Relaxed surfaces of SrCa3Ge2Sn6P8 (R-3m)

Miller indices refer to the conventional cell with roughly a = 8.0 Å, c = 25.9 Å. A slab's termination, or an adsorbate's site, needn't be the most stable one. Unless it was free, the lattice is the bulk crystal's, which may come from another functional.

A (0001) slab (6 Ca, 4 Ge, 16 P, 12 Sn and 2 Sr atoms), relaxed in r2SCAN:
40
Lattice="8.0315 0 0 -4.0158 6.9555 0 0 0 30.3739" pbc="T T F"
Sn 4.016 0.025 7.657
Sn 2.029 3.465 7.657
Sn 6.002 3.465 7.657
Ge 0 0 7.795
P 0 2.227 9.014
P -2.087 5.842 9.014
P 2.087 5.842 9.014
P 4.016 2.319 9.075
Ca 2 1.155 10.877
Ca 6.031 1.155 10.877
Sr 0 4.637 10.88
Ca 4.016 4.646 10.877
P 0 0 12.736
P 4.016 0.107 12.739
P 2.101 3.424 12.739
P 5.931 3.424 12.739
Ge 4.016 2.319 13.927
Sn 0 2.337 14.057
Sn -1.992 5.787 14.057
Sn 1.992 5.787 14.057
Sn 2.024 1.169 16.317
Sn 6.007 1.169 16.317
Sn 4.016 4.618 16.317
Ge 0 4.637 16.447
P 0 0 17.638
P -1.915 3.531 17.635
P 1.915 3.531 17.635
P 0 6.849 17.635
Ca 0 2.31 19.497
Sr 4.016 2.319 19.494
Ca -2.016 5.801 19.497
Ca 2.016 5.801 19.497
P 0 4.637 21.299
P 1.928 1.113 21.36
P 6.103 1.113 21.36
P 4.016 4.729 21.36
Ge 0 0 22.579
Sn -1.986 3.49 22.717
Sn 1.986 3.49 22.717
Sn 0 6.931 22.717

A (10-11) slab (6 Ca, 4 Ge, 16 P, 12 Sn and 2 Sr atoms), relaxed in r2SCAN with the first 16 atoms held:
40
Lattice="8.0315 0 0 -4.0158 8.9295 0 0 0 28.3443" pbc="T T F"
P 0 7.746 11.867
P 4.016 7.765 11.971
Ca 2.008 0.903 12.506
Ca 6.024 0.903 12.506
P 4.016 2.971 13.041
P 0 2.989 13.146
Sn -2.02 4.573 13.927
Sn 2.02 4.573 13.927
Ge 4.016 7.19 14.417
Sn 0 7.071 14.463
P -2.1 8.626 15.176
P 2.1 8.626 15.176
Ca 0 1.806 15.865
Sr 4.016 1.806 15.865
P 1.916 3.915 16.553
P 6.115 3.915 16.553
Sn 4.016 4.971 8.145
Ge 0 5.232 8.099
P -1.935 6.674 8.573
P 1.935 6.674 8.573
Sr 4.016 8.87 9.107
Ca 0 8.811 9.229
P 2.102 1.999 9.832
P 5.93 1.999 9.832
Ge 4.016 3.32 10.541
Sn 0 3.518 10.47
Sn -2.009 6.151 11.156
Sn 2.009 6.151 11.156
Ge 0 5.35 17.24
Sn 4.016 5.487 17.242
Sn -2.023 8.169 17.879
Sn 2.023 8.169 17.879
P 0 0.771 18.578
P 4.016 0.725 18.652
Ca 2.005 2.756 19.177
Ca 6.026 2.756 19.177
P 0 4.839 19.633
P 4.016 4.814 19.779
Sn -1.985 6.412 20.39
Sn 1.985 6.412 20.39

A (20-25) slab (12 Ca, 8 Ge, 32 P, 24 Sn and 4 Sr atoms), relaxed in r2SCAN:
80
Lattice="8.0315 0 0 -4.0158 20.7806 0 0 0 24.5066" pbc="T T F"
P 0 0.043 7.81
P 4.016 0.047 7.89
Sn 2.011 1.756 7.861
Sn 6.02 1.756 7.861
Sr 4.016 8.442 7.911
Sn -1.967 15.038 7.865
Sn 1.967 15.038 7.865
P -1.914 10.524 8
P 1.914 10.524 8
Ca -2.006 18.833 8.038
Ca 2.006 18.833 8.038
Ge 0 4.7 8.097
P 1.925 6.214 8.088
P 6.107 6.214 8.088
Ca 0 8.446 8.093
Sn 4.016 12.172 8.076
P 4.016 16.708 8.119
Sn 4.016 4.515 8.203
Ge 0 12.07 8.159
P 0 16.764 8.325
P 2.094 2.272 10.641
P 5.937 2.272 10.641
Sn 2.01 6.498 10.717
Sn 6.022 6.498 10.717
P 0 12.487 10.687
Sn 4.016 16.87 10.726
Ge 0 16.991 10.723
Sr 0 0.046 10.787
Ca 4.016 0.045 10.754
P 4.016 12.501 10.787
Sn 0 3.914 10.856
Ca 2.01 10.384 10.85
Ca 6.021 10.384 10.85
Sn -2.01 14.209 10.864
Sn 2.01 14.209 10.864
Ge 4.016 3.774 10.969
P 0 8.228 11.009
P -1.923 18.551 11.025
P 1.923 18.551 11.025
P 4.016 8.236 11.075
P 4.016 4.094 13.431
P 0 4.102 13.498
Ge 4.016 8.557 13.538
P -2.093 14.56 13.482
P 2.093 14.56 13.482
Sn -2.006 18.902 13.643
Sn 2.006 18.902 13.643
Ca 2.01 1.946 13.656
Ca 6.021 1.946 13.656
Sn 0 8.416 13.651
Sr 0 12.285 13.719
P 0 20.61 13.719
Sn 2.01 5.832 13.79
Sn 6.022 5.832 13.79
Ca 4.016 12.286 13.753
Ge 4.016 16.12 13.784
Sn 0 16.241 13.781
P 4.016 20.624 13.82
P 2.094 10.059 13.866
P 5.937 10.059 13.866
P 4.016 16.347 16.182
Ge 0 0.26 16.347
Sn 4.016 7.815 16.304
Sn 4.016 0.158 16.431
Ca 0 3.885 16.413
P 1.925 6.116 16.419
P 6.107 6.116 16.419
Ge 0 7.631 16.409
P 0 16.403 16.387
P 1.914 1.807 16.506
P 6.118 1.807 16.506
Ca -2.01 14.278 16.468
Ca 2.01 14.278 16.468
Sr 4.016 3.888 16.596
Sn -2.011 10.574 16.646
Sn 2.011 10.574 16.646
P 4.016 12.283 16.617
Sn -2.049 18.073 16.641
Sn 2.049 18.073 16.641
P 0 12.287 16.697

A (10-17) slab (12 Ca, 8 Ge, 32 P, 24 Sn and 4 Sr atoms), relaxed in r2SCAN with the first 40 atoms held:
80
Lattice="8.0315 0 0 -4.0158 18.3782 0 0 0 30.2583" pbc="T T F"
P 0 7.225 12.143
P 4.016 7.314 12.201
Sn 1.996 0.424 12.605
Sn 6.036 0.424 12.605
Sr 0 12.187 12.686
Ca 4.016 12.187 12.686
Sn 2.02 5.573 12.767
Sn 6.012 5.573 12.767
P 0 17.15 13.229
P 4.016 17.061 13.171
P -2.1 10.245 13.759
P 2.1 10.245 13.759
Sn 0 3.476 14.227
Ge 4.016 3.429 14.346
Ge 4.016 8.71 14.29
Ca -2.008 15.258 14.318
Ca 2.008 15.258 14.318
Sn 0 8.662 14.409
P 2.1 1.894 14.878
P 5.932 1.894 14.878
P 4.016 13.367 15.407
P 0 13.456 15.465
Sn 2.02 6.566 15.869
Sn 6.012 6.566 15.869
Ca 0 18.33 15.95
Sr 4.016 18.33 15.95
Sn -1.996 11.715 16.031
Sn 1.996 11.715 16.031
P 4.016 4.825 16.435
P 0 4.914 16.493
P -1.916 16.387 17.022
P 1.916 16.387 17.022
Sn 4.016 9.619 17.491
Ca 2.008 3.022 17.582
Ca 6.024 3.022 17.582
Ge 0 9.571 17.61
Ge 0 14.852 17.554
Sn 4.016 14.804 17.673
P 1.916 8.036 18.141
P 6.115 8.036 18.141
Sn 4.016 9.509 7.715
Ge 0 9.419 7.844
P 1.922 7.957 8.43
P 6.109 7.957 8.43
Sr 4.016 6.079 9.333
Sn -2.029 12.668 9.31
Sn 2.029 12.668 9.31
Ca 0 6.172 9.455
P 0 10.996 9.95
P 4.016 11.025 10.044
P 1.916 4.122 10.573
P 6.115 4.122 10.573
Sn 0 15.752 10.932
Ca -2.001 9.157 10.976
Ca 2.001 9.157 10.976
Ge 4.016 15.668 11.062
Ge 0 2.773 11.269
Sn 4.016 2.758 11.485
P -2.087 14.138 11.634
P 2.087 14.138 11.634
P 4.016 1.132 18.597
P 0 1.173 18.684
Sn -1.966 12.498 19.096
Sn 1.966 12.498 19.096
Ca 0 6.036 19.299
Sr 4.016 6.034 19.259
Sn -1.985 17.853 19.326
Sn 1.985 17.853 19.326
P 0 10.848 19.655
P 4.016 10.962 19.73
P 1.927 4.094 20.251
P 6.105 4.094 20.251
Ge 0 2.577 20.81
Sn 4.016 2.502 20.941
Ca 2.017 9.033 20.886
Ca 6.015 9.033 20.886
P 0 7.305 21.84
P 4.016 7.305 21.92
Sn 1.983 5.71 22.59
Sn 6.049 5.71 22.59

A (10-14) slab (9 Ca, 6 Ge, 24 P, 18 Sn and 3 Sr atoms), relaxed in r2SCAN with the first 20 atoms held:
60
Lattice="8.0315 0 0 0 12.6637 0 0 0 28.7388" pbc="T T F"
Sn 1.996 3.795 12.436
Sn 6.036 3.795 12.436
P 0 1.966 12.535
P 4.016 2.037 12.614
Ca 2.008 12.593 13.178
Ca 6.024 12.593 13.178
P 0 10.485 13.743
P 4.016 10.556 13.822
Sn 2.02 8.728 13.92
Sn 6.012 8.728 13.92
Sn 0 6.326 14.79
Ge 4.016 6.25 14.893
P 2.1 4.629 15.011
P 5.932 4.629 15.011
Sr 0 2.476 15.546
Ca 4.016 2.476 15.546
P 2.1 0.323 16.082
P 5.932 0.323 16.082
Ge 4.016 11.366 16.2
Sn 0 11.29 16.302
Sn 1.983 11.281 7.65
Sn 6.049 11.281 7.65
P 4.016 9.576 7.894
P 0 9.553 7.962
Ca 2.015 7.642 8.474
Ca 6.017 7.642 8.474
P 4.016 5.519 9.079
P 0 5.624 9.238
Sn 1.958 3.865 9.275
Sn 6.073 3.865 9.275
Sn 4.016 1.229 10.043
Ge 0 1.148 10.161
P 1.918 12.221 10.32
P 6.113 12.221 10.32
Ca 0 10.114 10.753
Sr 4.016 10.119 10.792
P 1.92 7.937 11.417
P 6.112 7.937 11.417
Ge 0 6.365 11.541
Sn 4.016 6.259 11.579
Sn 2.007 8.808 17.105
Sn 6.024 8.808 17.105
P 4.016 7.036 17.214
P 0 7.084 17.299
Ca 2.012 4.994 17.966
Ca 6.019 4.994 17.966
P 4.016 2.957 18.395
P 0 3.015 18.477
Sn 2 1.24 18.698
Sn 6.032 1.24 18.698
Sn 4.016 11.283 19.116
Ge 0 11.19 19.278
P 1.915 9.704 19.592
P 6.117 9.704 19.592
Ca 0 7.491 20.183
Sr 4.016 7.553 20.332
P 1.925 5.504 20.743
P 6.107 5.504 20.743
Ge 0 3.951 20.928
Sn 4.016 3.826 21.036
